Relaxed structures from a DFT study of Zr on Au's site at the intrinsic stacking fault on (111) in Au (Fm-3m)

They can include metastable forms, forms that only their symmetry keeps from distorting, and reference structures, such as a clean host or a free molecule. Many lattices were held, and may come from another functional. Learned potentials proposed many of the starting structures, and made any amorphous part.

A periodic cell with the fault and a point defect at one site (131 Au and 1 Zr atoms), relaxed in r2SCAN:
132
Lattice="8.7537 -5.054 0 0 10.108 0 0 0 26.2549" pbc="T T T"
Au 5.837 -3.37 2.358
Au 1.459 -0.843 2.361
Au 4.374 -0.84 2.353
Au 7.296 -0.843 2.358
Au -0.001 1.685 2.361
Au 2.919 1.685 2.361
Au 5.835 1.684 2.358
Au 1.459 4.208 2.353
Au 4.376 4.211 2.358
Au 7.298 4.214 2.353
Au 0 6.74 2.358
Au 2.918 6.74 2.358
Au 7.293 -4.21 4.74
Au 5.829 -1.681 4.731
Au 8.752 -1.684 4.74
Au 1.459 0.842 4.738
Au 4.379 0.844 4.74
Au 7.295 0.842 4.739
Au 2.92 3.37 4.74
Au 5.843 3.373 4.731
Au 1.459 5.888 4.731
Au 4.377 5.896 4.739
Au 0 8.421 4.74
Au 2.918 8.421 4.74
Au 7.287 -2.523 7.113
Au 0.001 0 7.117
Au 2.917 0 7.117
Au 5.833 0.003 7.121
Au 8.752 -0.005 7.121
Au 1.459 2.526 7.117
Au 4.384 2.531 7.113
Au 7.299 2.528 7.121
Au 2.919 5.049 7.121
Au 5.839 5.057 7.121
Au 1.459 7.572 7.113
Au 4.372 7.582 7.121
Au 5.831 -3.363 9.504
Au 1.459 -0.834 9.516
Au 4.38 -0.844 9.501
Au 7.287 -0.841 9.504
Au 0.007 1.681 9.516
Au 2.911 1.681 9.516
Au 5.841 1.691 9.504
Au 1.459 4.215 9.501
Au 4.385 4.213 9.504
Au 7.292 4.21 9.501
Au 0.003 6.731 9.504
Au 2.915 6.731 9.504
Au 7.307 -4.211 11.904
Au 2.912 -1.674 11.904
Au 5.836 -1.685 11.903
Zr 1.459 0.842 11.91
Au 4.365 0.843 11.904
Au 7.295 0.842 11.903
Au 0.006 3.359 11.904
Au 2.912 3.359 11.904
Au 5.836 3.369 11.903
Au 1.459 5.896 11.903
Au 4.377 5.896 11.903
Au 0.006 8.434 11.904
Au 5.832 -3.364 14.314
Au 1.459 -0.832 14.303
Au 4.381 -0.845 14.322
Au 7.288 -0.841 14.314
Au 0.009 1.68 14.303
Au 2.909 1.68 14.303
Au 5.84 1.69 14.314
Au 1.459 4.217 14.322
Au 4.383 4.213 14.314
Au 7.291 4.209 14.322
Au 0.002 6.733 14.314
Au 2.916 6.733 14.314
Au 7.291 -4.209 16.715
Au 5.834 -1.684 16.705
Au 8.75 -1.682 16.715
Au 1.459 0.842 16.714
Au 4.381 0.845 16.715
Au 7.295 0.842 16.706
Au 2.922 3.372 16.715
Au 5.837 3.37 16.705
Au 1.459 5.894 16.705
Au 4.377 5.896 16.706
Au 0 8.419 16.715
Au 2.918 8.419 16.715
Au 4.383 -2.529 19.093
Au 7.295 -2.527 19.09
Au 2.919 -0.001 19.089
Au 5.841 -0.005 19.093
Au 1.459 2.528 19.089
Au 4.377 2.527 19.09
Au 7.288 2.525 19.093
Au 5.831 5.049 19.093
Au 0.001 5.061 19.093
Au 2.916 5.061 19.093
Au 8.753 5.053 19.089
Au 1.459 7.581 19.09
Au 8.753 -3.369 21.469
Au 4.376 -0.842 21.467
Au 7.299 -0.843 21.473
Au 2.919 1.685 21.469
Au 5.834 1.682 21.473
Au 8.752 1.688 21.473
Au 1.459 4.21 21.467
Au 4.373 4.211 21.473
Au 7.296 4.212 21.467
Au 2.919 6.742 21.473
Au 5.838 6.736 21.473
Au 1.459 9.264 21.469
Au 5.836 -1.685 23.849
Au 1.459 0.842 23.843
Au 5.836 3.369 23.849
Au 1.459 5.896 23.849
Au 2.919 -1.683 23.853
Au 4.376 0.84 23.853
Au 7.295 0.842 23.851
Au 0.002 3.37 23.853
Au 2.916 3.37 23.853
Au 8.752 3.371 23.853
Au 4.377 5.896 23.851
Au 7.296 5.894 23.853
Au 4.377 -2.527 26.232
Au 7.296 -2.527 26.229
Au 0.004 0.002 26.232
Au 2.914 0.002 26.232
Au 5.836 0 26.232
Au 1.459 2.523 26.232
Au 4.376 2.527 26.229
Au 7.294 2.527 26.232
Au 0 5.054 26.232
Au 2.918 5.054 26.232
Au 5.836 5.054 26.232
Au 1.459 7.582 26.229

A periodic cell with the fault and a point defect at one site (131 Au and 1 Zr atoms), relaxed in r2SCAN:
132
Lattice="8.7537 -5.054 0 0 10.108 0 0 0 26.2549" pbc="T T T"
Au 7.288 -0.838 2.346
Au 7.302 4.216 2.346
Au 2.918 6.731 2.346
Au 5.836 -3.369 2.351
Au 8.752 -3.368 2.358
Au 4.377 -0.844 2.358
Au 2.918 1.685 2.356
Au 5.837 1.686 2.358
Au 1.457 4.212 2.358
Au 4.378 4.212 2.358
Au 0 6.739 2.351
Au 1.459 9.264 2.358
Au 7.296 -4.208 4.735
Au 5.832 -1.686 4.735
Au 8.746 -1.68 4.73
Au 1.461 0.843 4.737
Au 4.375 0.843 4.737
Au 7.294 0.846 4.735
Au 2.918 3.367 4.737
Au 5.844 3.374 4.73
Au 1.456 5.894 4.735
Au 4.379 5.894 4.735
Au 0.004 8.422 4.735
Au 2.918 8.414 4.73
Au 7.292 -2.523 7.122
Au 2.918 0.005 7.135
Au 5.845 -0.005 7.11
Au 8.749 0.001 7.122
Au 1.464 2.524 7.135
Au 4.372 2.524 7.135
Au 7.298 2.531 7.122
Au 8.745 5.049 7.11
Au 2.918 5.064 7.11
Au 5.84 5.055 7.122
Au 1.461 7.577 7.122
Au 4.375 7.577 7.122
Au 5.836 -3.369 9.509
Au 1.466 -0.831 9.511
Au 4.37 -0.831 9.511
Au 7.296 -0.843 9.51
Au 0.013 1.685 9.511
Zr 2.918 1.685 9.515
Au 5.823 1.685 9.511
Au 1.465 4.2 9.511
Au 4.37 4.2 9.511
Au 7.294 4.211 9.51
Au 0 6.739 9.509
Au 2.918 6.739 9.51
Au 5.838 -1.686 11.907
Au 8.742 -1.678 11.925
Au 1.464 0.845 11.896
Au 4.372 0.845 11.896
Au 7.297 0.841 11.907
Au 2.918 3.363 11.896
Au 5.847 3.376 11.925
Au 8.752 3.368 11.907
Au 1.459 5.898 11.907
Au 4.377 5.898 11.907
Au 7.293 5.895 11.907
Au 2.918 8.41 11.925
Au 5.836 -3.369 14.314
Au 8.75 -3.369 14.323
Au 4.378 -0.845 14.323
Au 7.29 -0.84 14.313
Au 2.918 1.685 14.315
Au 5.839 1.685 14.323
Au 1.457 4.214 14.323
Au 4.379 4.214 14.323
Au 7.3 4.214 14.313
Au 0 6.739 14.314
Au 2.918 6.733 14.313
Au 1.458 9.262 14.323
Au 5.839 -1.687 16.712
Au 8.75 -1.682 16.707
Au 1.459 0.843 16.705
Au 4.377 0.843 16.705
Au 7.299 0.841 16.712
Au 2.918 3.369 16.705
Au 5.84 3.372 16.707
Au 8.75 3.367 16.712
Au 1.458 5.901 16.712
Au 4.377 5.901 16.712
Au 7.291 5.895 16.712
Au 2.918 8.418 16.707
Au 4.378 -2.524 19.092
Au 7.297 -2.529 19.092
Au 0 0 19.084
Au 2.918 -0.001 19.084
Au 5.836 0 19.084
Au 1.458 2.527 19.084
Au 4.378 2.527 19.084
Au 7.292 2.525 19.092
Au 0.003 5.053 19.092
Au 2.918 5.054 19.084
Au 5.833 5.053 19.092
Au 1.458 7.584 19.092
Au 5.836 -3.369 21.469
Au 1.458 -0.84 21.47
Au 4.378 -0.84 21.47
Au 7.294 -0.842 21.468
Au 0.002 1.682 21.47
Au 2.918 1.685 21.459
Au 5.834 1.682 21.47
Au 1.462 4.211 21.47
Au 4.374 4.211 21.47
Au 7.295 4.212 21.468
Au 0 6.739 21.469
Au 2.918 6.738 21.468
Au 7.294 -4.212 23.85
Au 2.918 -1.683 23.845
Au 5.836 -1.685 23.85
Au 1.463 0.845 23.849
Au 4.373 0.845 23.849
Au 7.295 0.842 23.85
Au 0.001 3.369 23.845
Au 2.918 3.364 23.849
Au 5.834 3.369 23.845
Au 1.459 5.897 23.85
Au 4.377 5.897 23.85
Au -0.001 8.423 23.85
Au 4.376 -2.525 26.228
Au 7.296 -2.527 26.228
Au 0.004 0.002 26.224
Au 2.918 -0.001 26.234
Au 5.832 0.002 26.224
Au 1.458 2.527 26.234
Au 4.378 2.527 26.234
Au 7.293 2.527 26.228
Au 2.918 5.049 26.224
Au 0.001 5.053 26.228
Au 5.835 5.053 26.228
Au 1.459 7.583 26.228

A periodic cell with the fault and a point defect at one site (131 Au and 1 Zr atoms), relaxed in r2SCAN:
132
Lattice="8.7537 -5.054 0 0 10.108 0 0 0 26.2549" pbc="T T T"
Au 5.829 -3.365 2.347
Au 2.925 1.689 2.347
Au 0 6.731 2.347
Au 1.458 -0.842 2.353
Au 4.376 -0.84 2.352
Au 7.293 -0.844 2.352
Au 0 1.684 2.353
Au 5.839 1.684 2.352
Au 1.461 4.21 2.352
Au 4.378 4.214 2.352
Au 7.296 4.212 2.353
Au 2.915 6.738 2.352
Au 2.926 -1.689 4.729
Au 5.831 -1.683 4.739
Au 4.38 0.845 4.739
Au 7.296 0.838 4.739
Au 0 3.378 4.729
Au 2.922 3.371 4.739
Au 5.828 3.365 4.729
Au 1.458 5.892 4.739
Au 4.373 5.899 4.739
Au 7.299 -4.214 4.751
Au 1.455 0.84 4.751
Au 0 8.428 4.751
Au 4.377 -2.527 7.128
Au 7.301 -2.538 7.127
Zr 0 0 7.129
Au 2.905 0 7.127
Au 5.836 0 7.127
Au 1.453 2.516 7.127
Au 4.377 2.527 7.128
Au 7.301 2.538 7.127
Au 0 5.054 7.128
Au 2.918 5.054 7.127
Au 5.848 5.054 7.127
Au 1.453 7.592 7.127
Au 5.829 -3.365 9.526
Au 1.456 -0.84 9.503
Au 4.381 -0.846 9.515
Au 7.296 -0.837 9.515
Au 0 1.681 9.503
Au 2.925 1.689 9.526
Au 5.831 1.683 9.515
Au 1.458 4.217 9.515
Au 4.373 4.208 9.515
Au 7.298 4.214 9.503
Au 0 6.73 9.526
Au 2.923 6.737 9.515
Au 7.297 -4.213 11.911
Au 2.924 -1.688 11.915
Au 5.838 -1.684 11.912
Au 1.456 0.841 11.911
Au 4.376 0.84 11.912
Au 7.293 0.844 11.912
Au 0 3.376 11.915
Au 2.916 3.37 11.912
Au 5.83 3.366 11.915
Au 1.46 5.898 11.912
Au 4.378 5.894 11.912
Au 0 8.426 11.911
Au 5.834 -3.368 14.315
Au 1.46 -0.843 14.314
Au 4.38 -0.842 14.317
Au 7.293 -0.84 14.317
Au 0 1.686 14.314
Au 2.92 1.686 14.315
Au 5.835 1.682 14.317
Au 1.461 4.214 14.317
Au 4.374 4.212 14.317
Au 7.294 4.211 14.314
Au 0 6.736 14.315
Au 2.919 6.736 14.317
Au 7.294 -4.211 16.703
Au 2.918 -1.684 16.702
Au 5.838 -1.685 16.708
Au 1.46 0.843 16.703
Au 4.376 0.841 16.708
Au 7.294 0.844 16.708
Au 0 3.369 16.702
Au 2.916 3.369 16.708
Au 5.836 3.37 16.702
Au 1.46 5.898 16.708
Au 4.378 5.895 16.708
Au 0 8.422 16.703
Au 4.377 -2.527 19.085
Au 7.297 -2.527 19.087
Au 0 0 19.079
Au 2.917 -0.002 19.087
Au 5.836 0 19.087
Au 1.456 2.527 19.087
Au 4.377 2.527 19.085
Au 7.294 2.529 19.087
Au 0 5.054 19.085
Au 2.918 5.054 19.087
Au 5.837 5.052 19.087
Au 1.46 7.583 19.087
Au 5.837 -3.37 21.463
Au 1.455 -0.84 21.466
Au 4.377 -0.843 21.467
Au 7.295 -0.842 21.467
Au 0 1.68 21.466
Au 2.917 1.684 21.463
Au 5.835 1.685 21.467
Au 1.459 4.212 21.467
Au 4.377 4.211 21.467
Au 7.298 4.214 21.466
Au 0 6.74 21.463
Au 2.918 6.739 21.467
Au 2.915 -1.683 23.842
Au 5.837 -1.686 23.846
Au 4.375 0.842 23.846
Au 7.295 0.844 23.846
Au 0 3.366 23.842
Au 2.917 3.368 23.846
Au 5.839 3.371 23.842
Au 1.459 5.898 23.846
Au 4.378 5.896 23.846
Au 7.294 -4.211 23.85
Au 1.459 0.843 23.85
Au 0 8.423 23.85
Au 4.371 -2.524 26.22
Au 7.294 -2.526 26.229
Au 0 0 26.228
Au 2.919 0.001 26.229
Au 5.836 0 26.224
Au 1.46 2.528 26.229
Au 4.382 2.53 26.22
Au 7.295 2.526 26.229
Au 0 5.048 26.22
Au 2.918 5.054 26.224
Au 5.835 5.055 26.229
Au 1.459 7.58 26.229

A periodic cell with the fault and a point defect at one site (131 Au and 1 Zr atoms), relaxed in r2SCAN:
132
Lattice="8.7537 -5.054 0 0 10.108 0 0 0 26.2549" pbc="T T T"
Au 5.836 -3.369 2.361
Au 1.465 -0.831 2.361
Au 4.37 -0.831 2.361
Au 7.295 -0.842 2.361
Au 0.013 1.685 2.361
Zr 2.918 1.685 2.362
Au 5.823 1.685 2.361
Au 1.465 4.2 2.361
Au 4.37 4.2 2.361
Au 7.295 4.212 2.361
Au 0 6.739 2.361
Au 2.918 6.739 2.361
Au 5.841 -1.686 4.749
Au 1.462 0.844 4.738
Au 4.373 0.844 4.738
Au 7.298 0.839 4.749
Au 2.918 3.365 4.738
Au 8.749 3.368 4.749
Au 1.46 5.901 4.749
Au 4.376 5.901 4.749
Au 7.291 5.893 4.749
Au 8.745 -1.679 4.762
Au 5.845 3.375 4.762
Au 2.918 8.413 4.762
Au 4.38 -2.524 7.136
Au 7.296 -2.531 7.136
Au 2.918 0.002 7.134
Au 5.844 -0.005 7.142
Au 1.461 2.526 7.134
Au 4.375 2.526 7.134
Au 7.294 2.523 7.136
Au 8.745 5.049 7.142
Au 0.004 5.055 7.136
Au 2.918 5.064 7.142
Au 5.832 5.055 7.136
Au 1.456 7.584 7.136
Au 5.836 -3.369 9.52
Au 8.753 -3.371 9.513
Au 4.379 -0.843 9.513
Au 7.302 -0.846 9.525
Au 2.918 1.685 9.514
Au 5.837 1.683 9.513
Au 1.46 4.213 9.513
Au 4.376 4.213 9.513
Au 7.288 4.208 9.525
Au 0 6.739 9.52
Au 2.918 6.747 9.525
Au 1.457 9.265 9.513
Au 7.296 -4.212 11.907
Au 2.918 -1.679 11.91
Au 5.835 -1.684 11.907
Au 1.459 0.842 11.902
Au 4.377 0.842 11.902
Au 7.294 0.842 11.907
Au 0.005 3.367 11.91
Au 2.918 3.37 11.902
Au 5.831 3.367 11.91
Au 1.459 5.895 11.907
Au 4.376 5.895 11.907
Au 0.001 8.424 11.907
Au 5.836 -3.369 14.311
Au 1.457 -0.84 14.312
Au 4.379 -0.84 14.312
Au 7.296 -0.843 14.309
Au 0.001 1.682 14.312
Au 2.918 1.685 14.302
Au 5.835 1.682 14.312
Au 1.462 4.212 14.312
Au 4.374 4.212 14.312
Au 7.294 4.211 14.309
Au 0 6.739 14.311
Au 2.918 6.74 14.309
Au 2.918 -1.683 16.697
Au 5.837 -1.685 16.702
Au 1.463 0.845 16.701
Au 4.372 0.845 16.701
Au 7.295 0.841 16.702
Au 0.001 3.368 16.697
Au 2.918 3.364 16.701
Au 5.834 3.368 16.697
Au 8.753 3.369 16.702
Au 1.46 5.897 16.702
Au 4.376 5.897 16.702
Au 7.294 5.895 16.702
Au 4.376 -2.525 19.081
Au 7.297 -2.528 19.081
Au 0.004 0.002 19.076
Au 2.918 -0.001 19.086
Au 5.832 0.002 19.076
Au 1.458 2.527 19.086
Au 4.377 2.527 19.086
Au 7.293 2.526 19.081
Au 2.918 5.049 19.076
Au 0.002 5.053 19.081
Au 5.834 5.053 19.081
Au 1.459 7.583 19.081
Au 5.836 -3.369 21.457
Au 8.753 -3.368 21.465
Au 4.377 -0.844 21.465
Au 7.288 -0.838 21.452
Au 2.918 1.685 21.463
Au 5.837 1.686 21.465
Au 1.457 4.212 21.465
Au 4.378 4.212 21.465
Au 7.302 4.216 21.452
Au 0 6.739 21.457
Au 2.918 6.73 21.452
Au 1.459 9.264 21.465
Au 7.296 -4.208 23.841
Au 5.832 -1.686 23.841
Au 8.745 -1.68 23.835
Au 1.461 0.843 23.843
Au 4.375 0.843 23.843
Au 7.294 0.846 23.841
Au 2.918 3.367 23.843
Au 5.844 3.374 23.835
Au 1.456 5.894 23.841
Au 4.38 5.894 23.841
Au 0.004 8.422 23.841
Au 2.918 8.414 23.835
Au 7.291 -2.524 26.228
Au 2.918 0.004 26.24
Au 5.845 -0.005 26.216
Au 8.749 0.001 26.228
Au 1.463 2.525 26.24
Au 4.373 2.525 26.24
Au 7.298 2.53 26.228
Au 8.744 5.049 26.216
Au 2.918 5.065 26.216
Au 5.84 5.055 26.228
Au 1.46 7.576 26.228
Au 4.376 7.576 26.228

A periodic cell with the fault and a point defect at one site (131 Au and 1 Zr atoms), relaxed in r2SCAN:
132
Lattice="8.7537 -5.054 0 0 10.108 0 0 0 26.2549" pbc="T T T"
Au 5.827 -3.364 2.379
Au 1.455 -0.84 2.355
Au 4.38 -0.846 2.366
Au 7.296 -0.838 2.366
Au 0 1.681 2.355
Au 2.927 1.69 2.379
Au 5.831 1.683 2.366
Au 1.458 4.216 2.366
Au 4.373 4.208 2.366
Au 7.298 4.214 2.355
Au 0 6.728 2.379
Au 2.923 6.737 2.366
Au 7.296 -4.213 4.751
Au 2.926 -1.689 4.759
Au 5.84 -1.684 4.753
Au 1.457 0.841 4.751
Au 4.376 0.839 4.753
Au 7.292 0.845 4.753
Au 0 3.379 4.759
Au 2.914 3.37 4.753
Au 5.828 3.365 4.759
Au 1.462 5.899 4.753
Au 4.378 5.893 4.753
Au 0 8.425 4.751
Au 4.384 -2.531 7.142
Au 7.295 -2.525 7.13
Au 0 0 7.131
Au 2.919 -0.001 7.13
Au 5.836 0 7.137
Au 1.459 2.529 7.13
Au 4.37 2.523 7.142
Au 7.293 2.526 7.13
Au 0 5.062 7.142
Au 2.918 5.054 7.137
Au 5.835 5.053 7.13
Au 1.46 7.58 7.13
Au 5.84 -3.372 9.519
Au 1.459 -0.843 9.508
Au 4.375 -0.842 9.514
Au 7.295 -0.844 9.514
Au 0 1.685 9.508
Au 2.914 1.682 9.519
Au 5.837 1.686 9.514
Au 1.459 4.21 9.514
Au 4.379 4.212 9.514
Au 7.294 4.211 9.508
Au 0 6.743 9.519
Au 2.916 6.74 9.514
Au 7.298 -4.214 11.904
Au 2.917 -1.684 11.906
Au 5.835 -1.685 11.903
Au 1.456 0.84 11.904
Au 4.377 0.843 11.903
Au 7.295 0.842 11.903
Au 0 3.369 11.906
Au 2.918 3.369 11.903
Au 5.836 3.37 11.906
Au 1.459 5.896 11.903
Au 4.377 5.897 11.903
Au 0 8.427 11.904
Au 5.836 -3.37 14.306
Au 1.456 -0.84 14.308
Au 4.377 -0.843 14.308
Au 7.295 -0.842 14.308
Au 0 1.681 14.308
Au 2.917 1.684 14.306
Au 5.835 1.685 14.308
Au 1.459 4.212 14.308
Au 4.377 4.211 14.308
Au 7.298 4.214 14.308
Au 0 6.739 14.306
Au 2.918 6.738 14.308
Au 7.294 -4.211 16.703
Au 2.914 -1.682 16.693
Au 5.837 -1.686 16.698
Au 1.459 0.843 16.703
Au 4.375 0.842 16.698
Au 7.295 0.844 16.698
Au 0 3.365 16.693
Au 2.916 3.368 16.698
Au 5.84 3.372 16.693
Au 1.459 5.898 16.698
Au 4.379 5.896 16.698
Au 0 8.423 16.703
Au 4.37 -2.523 19.069
Au 7.293 -2.526 19.082
Au 0 0 19.08
Au 2.919 0.001 19.082
Au 5.836 0 19.075
Au 1.46 2.527 19.082
Au 4.384 2.531 19.069
Au 7.295 2.525 19.082
Au 0 5.046 19.069
Au 2.918 5.054 19.075
Au 5.835 5.055 19.082
Au 1.459 7.579 19.082
Au 5.828 -3.365 21.452
Au 1.457 -0.841 21.461
Au 4.376 -0.839 21.458
Au 7.292 -0.845 21.458
Au 0 1.683 21.461
Au 2.926 1.689 21.452
Au 5.84 1.684 21.458
Au 1.462 4.209 21.458
Au 4.378 4.215 21.458
Au 7.296 4.213 21.461
Au 0 6.729 21.452
Au 2.914 6.738 21.458
Au 2.927 -1.69 23.833
Au 5.831 -1.683 23.845
Au 4.38 0.846 23.845
Au 7.296 0.838 23.845
Au 0 3.38 23.833
Au 2.923 3.371 23.845
Au 5.827 3.364 23.833
Au 1.458 5.892 23.845
Au 4.373 5.9 23.845
Au 7.298 -4.214 23.857
Au 1.455 0.84 23.857
Au 0 8.427 23.857
Au 4.377 -2.527 26.233
Au 7.301 -2.538 26.233
Zr 0 0 26.233
Au 2.905 0 26.233
Au 5.836 0 26.233
Au 1.453 2.516 26.233
Au 4.377 2.527 26.233
Au 7.301 2.538 26.233
Au 0 5.054 26.233
Au 2.918 5.054 26.233
Au 5.849 5.054 26.233
Au 1.453 7.592 26.233
